Relaxed structures from a DFT study of the Al adatom on Al-terminated L12 Al3Sc(210)

They can include metastable forms and reference structures, such as a clean host or a free molecule. Learned potentials proposed many of the starting structures, and made any amorphous part.

The clean face (17 Al and 5 Sc atoms), relaxed in r2SCAN with the first 8 atoms held:
22
Lattice="4.0866 0 0 0 9.138 0 0 0 24" pbc="T T F"
Al 0 2.741 6.5
Al 2.043 7.31 6.5
Al 2.043 0.914 7.414
Sc 0 5.483 7.414
Al 2.043 3.655 8.328
Al 0 8.224 8.328
Sc 0 1.828 9.241
Al 2.043 6.397 9.241
Al 0 4.576 10.155
Al 2.043 9.126 10.165
Al 2.043 2.725 11.08
Sc 0 7.306 11.131
Al 0 0.911 12.056
Al 2.043 5.508 12.054
Sc 0 3.68 12.836
Al 2.043 8.22 13.021
Al 2.043 1.87 13.947
Al 0 6.357 13.985
Al 2.043 4.597 14.789
Sc 0 0.004 14.916
Al 0 2.852 15.581
Al 2.043 7.191 15.647

A slab (68 Al and 20 Sc atoms), relaxed in r2SCAN with the first 32 atoms held:
88
Lattice="8.1733 -9.138 0 8.1733 9.138 0 0 0 24" pbc="T T F"
Al 8.173 -6.397 6.5
Al 2.043 -1.828 6.5
Al 6.13 -1.828 6.5
Al 10.217 -1.828 6.5
Al 14.303 -1.828 6.5
Al 4.087 2.741 6.5
Al 8.173 2.741 6.5
Al 12.26 2.741 6.5
Sc 4.087 -3.655 7.414
Sc 8.173 -3.655 7.414
Sc 12.26 -3.655 7.414
Al 2.043 0.914 7.414
Al 6.13 0.914 7.414
Al 10.217 0.914 7.414
Al 14.303 0.914 7.414
Sc 8.173 5.483 7.414
Al 6.13 -5.483 8.328
Al 10.217 -5.483 8.328
Al 4.087 -0.914 8.328
Al 8.173 -0.914 8.328
Al 12.26 -0.914 8.328
Al 6.13 3.655 8.328
Al 10.217 3.655 8.328
Al 8.173 8.224 8.328
Sc 8.173 -7.31 9.241
Al 6.13 -2.741 9.241
Al 10.217 -2.741 9.241
Sc 4.087 1.828 9.241
Sc 8.173 1.828 9.241
Sc 12.26 1.828 9.241
Al 6.13 6.397 9.241
Al 10.217 6.397 9.241
Al 4.087 -4.559 10.15
Al 8.173 -4.559 10.15
Al 12.26 -4.559 10.15
Al 2.043 -0.012 10.163
Al 6.13 -0.012 10.163
Al 10.217 -0.012 10.163
Al 14.303 -0.012 10.163
Al 8.173 4.579 10.15
Al 6.13 -6.41 11.076
Al 10.217 -6.41 11.076
Sc 4.087 -1.828 11.125
Sc 8.173 -1.828 11.125
Sc 12.26 -1.828 11.125
Al 6.13 2.728 11.076
Al 10.217 2.728 11.076
Sc 8.173 7.31 11.125
Al 6.13 -3.623 12.047
Al 10.217 -3.623 12.047
Al 6.13 5.515 12.047
Al 10.217 5.515 12.047
Al 8.173 -8.224 12.051
Al 4.087 0.914 12.051
Al 8.173 0.914 12.051
Al 12.26 0.914 12.051
Sc 8.173 -5.452 12.83
Sc 4.087 3.686 12.83
Sc 8.173 3.686 12.83
Sc 12.26 3.686 12.83
Al 2.043 -0.908 13.006
Al 6.13 -0.908 13.006
Al 10.217 -0.908 13.006
Al 14.303 -0.908 13.006
Al 2.043 1.875 13.932
Al 6.13 1.875 13.932
Al 10.217 1.875 13.932
Al 14.303 1.875 13.932
Al 4.087 -2.772 13.972
Al 8.173 -2.772 13.972
Al 12.26 -2.772 13.972
Al 8.173 6.366 13.972
Al 6.13 -4.534 14.777
Al 10.217 -4.534 14.777
Al 6.13 4.604 14.777
Al 10.217 4.604 14.777
Sc 8.173 -9.128 14.904
Sc 4.087 0.01 14.904
Sc 8.173 0.01 14.904
Sc 12.26 0.01 14.904
Al 8.173 -6.278 15.569
Al 2.043 -1.94 15.629
Al 6.13 -1.94 15.629
Al 10.217 -1.94 15.629
Al 14.303 -1.94 15.629
Al 4.087 2.86 15.569
Al 8.173 2.86 15.569
Al 12.26 2.86 15.569

A slab (69 Al and 20 Sc atoms), relaxed in r2SCAN with the first 32 atoms held:
89
Lattice="8.1733 -9.138 0 8.1733 9.138 0 0 0 24" pbc="T T F"
Al 8.173 -6.397 6.5
Al 2.043 -1.828 6.5
Al 6.13 -1.828 6.5
Al 10.217 -1.828 6.5
Al 14.303 -1.828 6.5
Al 4.087 2.741 6.5
Al 8.173 2.741 6.5
Al 12.26 2.741 6.5
Sc 4.087 -3.655 7.414
Sc 8.173 -3.655 7.414
Sc 12.26 -3.655 7.414
Al 2.043 0.914 7.414
Al 6.13 0.914 7.414
Al 10.217 0.914 7.414
Al 14.303 0.914 7.414
Sc 8.173 5.483 7.414
Al 6.13 -5.483 8.328
Al 10.217 -5.483 8.328
Al 4.087 -0.914 8.328
Al 8.173 -0.914 8.328
Al 12.26 -0.914 8.328
Al 6.13 3.655 8.328
Al 10.217 3.655 8.328
Al 8.173 8.224 8.328
Sc 8.173 -7.31 9.241
Al 6.13 -2.741 9.241
Al 10.217 -2.741 9.241
Sc 4.087 1.828 9.241
Sc 8.173 1.828 9.241
Sc 12.26 1.828 9.241
Al 6.13 6.397 9.241
Al 10.217 6.397 9.241
Al 4.09 -4.561 10.159
Al 8.173 -4.562 10.204
Al 12.256 -4.561 10.159
Al 2.05 -0.011 10.162
Al 6.141 -0.012 10.156
Al 10.206 -0.011 10.156
Al 14.296 -0.011 10.162
Al 8.173 4.573 10.152
Al 6.144 -6.373 11.06
Al 10.203 -6.373 11.06
Sc 4.098 -1.837 11.118
Sc 8.173 -1.82 11.145
Sc 12.249 -1.837 11.118
Al 6.132 2.739 11.077
Al 10.214 2.739 11.077
Sc 8.173 7.294 11.099
Al 8.173 -8.236 11.998
Al 4.124 0.904 12.028
Al 12.223 0.904 12.028
Al 6.13 5.512 12.048
Al 10.216 5.512 12.048
Al 6.146 -3.622 12.071
Al 10.201 -3.621 12.071
Al 8.173 0.921 12.062
Sc 4.103 3.699 12.84
Sc 8.173 3.686 12.843
Sc 12.243 3.699 12.839
Sc 8.173 -5.487 13.006
Al 2.038 -0.919 12.969
Al 6.118 -0.879 13.023
Al 10.228 -0.879 13.023
Al 14.309 -0.919 12.969
Al 2.089 1.783 13.636
Al 14.257 1.783 13.637
Al 4.069 -2.732 13.994
Al 12.277 -2.732 13.994
Al 6.122 1.901 13.979
Al 10.225 1.901 13.979
Al 8.173 6.387 13.95
Al 8.173 -2.739 14.056
Al 6.094 -4.41 14.798
Al 10.252 -4.41 14.798
Al 6.143 4.64 14.811
Al 10.204 4.64 14.811
Sc 8.173 -9.02 14.852
Sc 4.009 0.08 14.904
Sc 8.173 0.066 14.905
Sc 12.338 0.08 14.904
Al 1.993 -1.892 15.61
Al 14.353 -1.892 15.61
Al 6.091 -1.822 15.634
Al 10.255 -1.822 15.634
Al 4.026 2.938 15.585
Al 8.173 2.91 15.602
Al 12.32 2.938 15.585
Al 6.766 -6.659 16.045
Al 9.581 -6.66 16.045

A slab (69 Al and 20 Sc atoms), relaxed in r2SCAN with the first 32 atoms held:
89
Lattice="8.1733 -9.138 0 8.1733 9.138 0 0 0 24" pbc="T T F"
Al 8.173 -6.397 6.5
Al 2.043 -1.828 6.5
Al 6.13 -1.828 6.5
Al 10.217 -1.828 6.5
Al 14.303 -1.828 6.5
Al 4.087 2.741 6.5
Al 8.173 2.741 6.5
Al 12.26 2.741 6.5
Sc 4.087 -3.655 7.414
Sc 8.173 -3.655 7.414
Sc 12.26 -3.655 7.414
Al 2.043 0.914 7.414
Al 6.13 0.914 7.414
Al 10.217 0.914 7.414
Al 14.303 0.914 7.414
Sc 8.173 5.483 7.414
Al 6.13 -5.483 8.328
Al 10.217 -5.483 8.328
Al 4.087 -0.914 8.328
Al 8.173 -0.914 8.328
Al 12.26 -0.914 8.328
Al 6.13 3.655 8.328
Al 10.217 3.655 8.328
Al 8.173 8.224 8.328
Sc 8.173 -7.31 9.241
Al 6.13 -2.741 9.241
Al 10.217 -2.741 9.241
Sc 4.087 1.828 9.241
Sc 8.173 1.828 9.241
Sc 12.26 1.828 9.241
Al 6.13 6.397 9.241
Al 10.217 6.397 9.241
Al 2.043 -0.014 10.148
Al 4.09 -4.56 10.157
Al 8.172 -4.564 10.164
Al 12.261 -4.564 10.164
Al 6.136 -0.014 10.153
Al 10.217 -0.008 10.169
Al 14.297 -0.014 10.153
Al 8.17 4.578 10.157
Al 6.125 -6.401 11.077
Al 10.217 -6.387 11.056
Sc 4.096 -1.835 11.123
Sc 8.182 -1.83 11.123
Sc 12.252 -1.83 11.123
Al 6.135 2.737 11.077
Al 10.217 2.735 11.089
Sc 8.164 7.303 11.123
Al 8.147 -8.229 12.011
Al 6.14 -3.63 12.046
Al 4.113 0.909 12.011
Al 6.12 5.508 12.046
Al 10.217 -3.636 12.061
Al 8.18 0.92 12.051
Al 12.253 0.92 12.051
Al 10.217 5.522 12.07
Sc 8.173 3.697 12.848
Sc 12.261 3.697 12.848
Sc 8.155 -5.468 12.864
Al 2.043 -0.892 12.939
Sc 4.104 3.67 12.864
Al 6.158 -0.912 12.988
Al 10.217 -0.906 13.009
Al 14.276 -0.912 12.988
Al 2.043 1.846 13.743
Al 10.217 1.886 13.939
Al 4.101 -2.763 13.981
Al 8.177 -2.768 13.976
Al 12.257 -2.768 13.976
Al 6.161 1.896 13.963
Al 14.272 1.896 13.963
Al 8.159 6.375 13.981
Al 10.217 -4.56 14.789
Al 6.124 -4.529 14.819
Sc 4.136 0.032 14.797
Sc 16.298 0.032 14.797
Al 6.136 4.609 14.819
Al 10.217 4.632 14.824
Sc 8.185 0.02 14.904
Sc 12.249 0.02 14.904
Al 8.24 -6.331 15.578
Al 6.145 -1.93 15.625
Al 10.217 -1.941 15.627
Al 14.288 -1.929 15.625
Al 2.043 -1.822 15.557
Al 4.021 2.807 15.578
Al 8.199 2.881 15.594
Al 12.234 2.881 15.594
Al 2.044 1.19 16.386

A slab (69 Al and 20 Sc atoms), relaxed in r2SCAN with the first 32 atoms held:
89
Lattice="8.1733 -9.138 0 8.1733 9.138 0 0 0 24" pbc="T T F"
Al 8.173 -6.397 6.5
Al 2.043 -1.828 6.5
Al 6.13 -1.828 6.5
Al 10.217 -1.828 6.5
Al 14.303 -1.828 6.5
Al 4.087 2.741 6.5
Al 8.173 2.741 6.5
Al 12.26 2.741 6.5
Sc 4.087 -3.655 7.414
Sc 8.173 -3.655 7.414
Sc 12.26 -3.655 7.414
Al 2.043 0.914 7.414
Al 6.13 0.914 7.414
Al 10.217 0.914 7.414
Al 14.303 0.914 7.414
Sc 8.173 5.483 7.414
Al 6.13 -5.483 8.328
Al 10.217 -5.483 8.328
Al 4.087 -0.914 8.328
Al 8.173 -0.914 8.328
Al 12.26 -0.914 8.328
Al 6.13 3.655 8.328
Al 10.217 3.655 8.328
Al 8.173 8.224 8.328
Sc 8.173 -7.31 9.241
Al 6.13 -2.741 9.241
Al 10.217 -2.741 9.241
Sc 4.087 1.828 9.241
Sc 8.173 1.828 9.241
Sc 12.26 1.828 9.241
Al 6.13 6.397 9.241
Al 10.217 6.397 9.241
Al 8.173 -4.566 10.148
Al 4.082 -4.559 10.153
Al 12.265 -4.56 10.153
Al 2.039 -0.011 10.163
Al 6.123 -0.009 10.153
Al 10.223 -0.009 10.153
Al 14.307 -0.011 10.163
Al 8.173 4.582 10.152
Al 6.13 -6.407 11.078
Al 10.216 -6.407 11.078
Sc 4.083 -1.826 11.136
Sc 8.173 -1.819 11.083
Sc 12.264 -1.826 11.136
Al 6.134 2.728 11.076
Al 10.213 2.728 11.076
Sc 8.173 7.311 11.127
Al 6.126 -3.63 12.003
Al 10.22 -3.63 12.003
Al 4.081 0.914 12.048
Al 8.173 0.914 12.044
Al 12.265 0.914 12.048
Al 8.173 -8.222 12.06
Al 6.133 5.51 12.05
Al 10.214 5.51 12.05
Sc 8.173 -5.454 12.835
Sc 4.089 3.679 12.835
Sc 8.173 3.686 12.834
Sc 12.257 3.679 12.835
Al 2.037 -0.9 13.012
Al 6.136 -0.914 12.99
Al 10.211 -0.915 12.99
Al 14.31 -0.9 13.012
Al 8.173 -2.709 13.767
Al 6.147 1.853 13.901
Al 10.2 1.852 13.901
Al 4.079 -2.777 13.977
Al 12.267 -2.777 13.977
Al 2.044 1.881 13.974
Al 14.302 1.881 13.974
Al 8.173 6.377 13.983
Al 6.101 -4.547 14.709
Al 10.245 -4.547 14.709
Al 6.143 4.604 14.8
Al 10.204 4.604 14.8
Sc 8.173 -9.113 14.91
Sc 4.103 -0.001 14.883
Sc 8.173 -0.018 14.916
Sc 12.244 -0.001 14.883
Al 2.04 -1.936 15.636
Al 14.306 -1.936 15.636
Al 4.19 2.813 15.566
Al 8.174 2.84 15.569
Al 12.156 2.813 15.566
Al 8.173 -6.286 15.65
Al 6.104 -1.976 15.655
Al 10.242 -1.976 15.655
Al 8.173 -3.672 16.271
